Relaxed point defects in WZr3C4 (Cmmm)

Each is one defect in a periodic cell, named by the atoms that it adds and removes. Nearby atoms may have rearranged, and its site needn't be the most stable one. Unless it was free, the lattice is the bulk crystal's, which may come from another functional.

Cu in place of one Zr atom (C36CuW9Zr26), relaxed in r2SCAN:
72
Lattice="-9.1863 0 3.2528 0 0 9.7584 -4.5932 9.7974 0" pbc="T T T"
W -4.59 9.785 0.045
Zr -2.321 1.642 1.622
C -4.598 1.76 1.645
C -4.596 4.813 1.602
Zr -2.299 4.901 1.626
Zr -6.954 8.163 1.643
C -4.602 8.247 1.634
W -0.014 0.008 3.145
C -2.134 0.001 3.248
W -4.602 3.158 3.249
Zr -9.18 3.26 3.25
Zr -4.601 6.532 3.247
Cu -4.198 0.399 3.266
C -6.815 3.259 3.252
C -2.364 3.253 3.25
C -11.408 6.54 3.262
C -6.962 6.534 3.26
W -9.188 6.635 3.304
C -11.703 9.793 3.255
C -9.185 1.548 4.886
Zr -6.85 1.619 4.86
Zr -2.286 1.623 4.88
C -4.586 1.769 4.872
C -4.596 4.829 4.901
Zr -6.882 4.894 4.883
Zr -2.32 4.883 4.877
C -9.184 4.98 4.9
C -9.186 8.013 4.86
Zr -11.448 8.168 4.863
Zr -6.898 8.178 4.868
C -4.595 8.242 4.895
C -6.812 3.25 6.504
Zr -9.185 3.253 6.506
C -2.371 3.257 6.514
C -11.423 6.524 6.506
C -6.965 6.533 6.505
Zr -4.593 6.533 6.519
C -11.546 9.791 6.487
Zr -9.177 9.779 6.463
C -6.834 9.794 6.508
W -4.587 3.298 6.573
W -9.181 6.465 6.553
W -4.592 9.783 6.583
C -9.179 1.537 8.136
Zr -6.891 1.616 8.131
Zr -2.309 1.629 8.137
C -4.595 1.72 8.128
C -4.589 4.817 8.135
Zr -6.892 4.894 8.132
C -9.191 4.955 8.128
C -9.195 8.073 8.138
Zr -11.494 8.165 8.131
Zr -6.912 8.166 8.136
C -4.6 8.255 8.115
Zr -9.181 3.259 9.747
W -4.594 3.333 9.704
W -9.191 6.49 9.689
C -2.26 0 9.771
C -6.816 3.256 9.76
C -2.364 3.277 9.754
C -11.411 6.537 9.754
C -6.968 6.535 9.761
Zr -4.596 6.566 9.753
C -11.545 9.792 9.78
Zr -9.209 9.792 9.806
C -9.191 1.549 11.365
Zr -6.872 1.615 11.407
Zr -11.452 4.916 11.387
Zr -6.898 4.897 11.381
C -9.183 4.955 11.353
C -9.197 7.992 11.385
Zr -11.444 8.169 11.412

Cu in place of one W atom (C36CuW8Zr27), relaxed in r2SCAN:
72
Lattice="-9.1863 0 3.2528 0 0 9.7584 -4.5932 9.7974 0" pbc="T T T"
Zr -2.273 1.612 1.604
C -4.598 1.735 1.631
C -4.592 4.811 1.621
Zr -2.294 4.893 1.61
Zr -6.87 8.185 1.601
C -4.586 8.195 1.742
C -2.223 -0.001 3.248
W -4.592 3.244 3.215
C -6.82 3.257 3.245
C -2.372 3.263 3.245
C -11.414 6.538 3.246
W -9.185 6.521 3.23
C -6.966 6.526 3.245
Zr -9.165 9.785 3.249
W -4.585 9.778 3.175
C -6.828 0.001 3.259
Zr -9.185 3.242 3.253
Zr -4.592 6.493 3.254
Cu -8.966 0.004 3.706
C -4.592 8.223 4.85
Zr -6.889 1.623 4.872
Zr -2.273 1.63 4.878
C -4.581 1.735 4.879
C -4.593 4.803 4.869
Zr -6.887 4.883 4.868
Zr -2.298 4.9 4.872
C -9.184 4.991 4.877
C -9.174 8.073 4.883
Zr -11.479 8.166 4.869
Zr -6.866 8.165 4.873
C -9.178 1.614 4.989
C -2.23 0.004 6.503
Zr -9.184 3.288 6.515
C -6.806 3.267 6.51
W -4.585 3.26 6.545
C -2.376 3.27 6.504
C -11.4 6.527 6.501
W -9.177 6.524 6.491
C -6.97 6.534 6.495
Zr -4.593 6.503 6.472
C -11.543 9.796 6.505
Zr -9.184 9.795 6.51
W -0.017 0.023 6.634
C -4.601 8.216 7.984
C -9.188 1.575 8.124
Zr -6.919 1.635 8.134
Zr -2.28 1.618 8.145
C -4.601 1.733 8.117
C -4.59 4.813 8.12
Zr -6.885 4.922 8.13
C -9.184 5 8.113
C -9.194 8.065 8.129
Zr -11.511 8.173 8.129
Zr -6.866 8.197 8.144
Zr -9.185 3.322 9.731
Zr -4.591 6.552 9.748
C -6.969 0.005 9.759
Zr -4.628 0.02 9.763
C -2.385 0.004 9.755
C -6.816 3.277 9.752
W -4.594 3.269 9.755
C -2.362 3.26 9.753
C -11.409 6.537 9.751
C -6.956 6.549 9.753
W -9.185 6.581 9.76
C -9.194 1.582 11.234
Zr -6.921 1.619 11.398
Zr -11.479 4.905 11.386
Zr -6.89 4.902 11.375
C -9.185 4.99 11.39
C -9.191 8.063 11.376
Zr -11.518 8.187 11.395

Cu in place of one C atom (C35CuW9Zr27), relaxed in r2SCAN:
72
Lattice="-9.1863 0 3.2528 0 0 9.7584 -4.5932 9.7974 0" pbc="T T T"
C -4.609 1.709 1.635
Zr -2.447 1.678 1.626
C -4.595 4.835 1.648
Zr -6.879 4.912 1.62
Zr -6.855 8.197 1.62
C -4.594 8.25 1.616
C -6.983 0.002 3.231
C -6.826 3.281 3.24
W -4.599 3.33 3.164
C -2.355 3.284 3.248
Zr -9.177 3.418 3.18
Zr -4.59 6.534 3.24
Zr -9.181 9.747 3.25
C -2.206 0.005 3.27
C -11.403 6.537 3.256
W -9.191 6.535 3.299
C -6.964 6.539 3.254
W -4.607 9.682 3.512
Cu -9.165 1.439 4.873
Zr -2.317 1.645 4.873
Zr -6.706 1.695 4.883
C -4.573 1.718 4.894
C -4.589 4.809 4.85
Zr -11.485 4.905 4.879
Zr -6.863 4.892 4.879
Zr -2.325 4.899 4.886
C -9.182 5.004 4.88
C -9.198 8.089 4.888
Zr -11.53 8.209 4.875
Zr -6.908 8.153 4.889
C -4.593 8.2 4.897
W -9.183 6.557 6.409
C -6.971 0.004 6.524
C -6.824 3.282 6.522
C -2.37 3.269 6.521
C -11.414 6.538 6.495
C -6.967 6.522 6.499
Zr -4.594 6.529 6.501
Zr -9.179 9.786 6.518
C -6.822 9.795 6.506
W -4.578 3.248 6.648
Zr -9.192 3.407 6.582
C -9.192 1.541 8.141
Zr -6.897 1.633 8.125
Zr -2.284 1.626 8.147
C -4.593 1.706 8.123
C -4.597 4.817 8.12
Zr -6.89 4.905 8.142
Zr -2.311 4.897 8.13
Zr -11.446 8.143 8.138
C -9.187 8.077 8.135
Zr -6.934 8.137 8.123
C -4.595 8.205 8.122
C -9.194 4.986 8.152
W -4.588 9.659 9.494
W -9.182 0.036 9.732
Zr -4.602 0.019 9.741
W -4.604 3.262 9.733
C -6.802 9.787 9.737
Zr -9.194 3.237 9.76
C -6.825 3.269 9.758
C -2.359 3.272 9.756
C -11.406 6.522 9.764
W -9.188 6.523 9.83
C -6.967 6.536 9.766
Zr -4.599 6.471 9.77
C -11.556 9.789 9.755
C -9.184 1.527 11.381
Zr -6.891 1.633 11.391
C -9.185 5.002 11.363
Zr -11.451 8.142 11.372
C -9.178 8.076 11.368
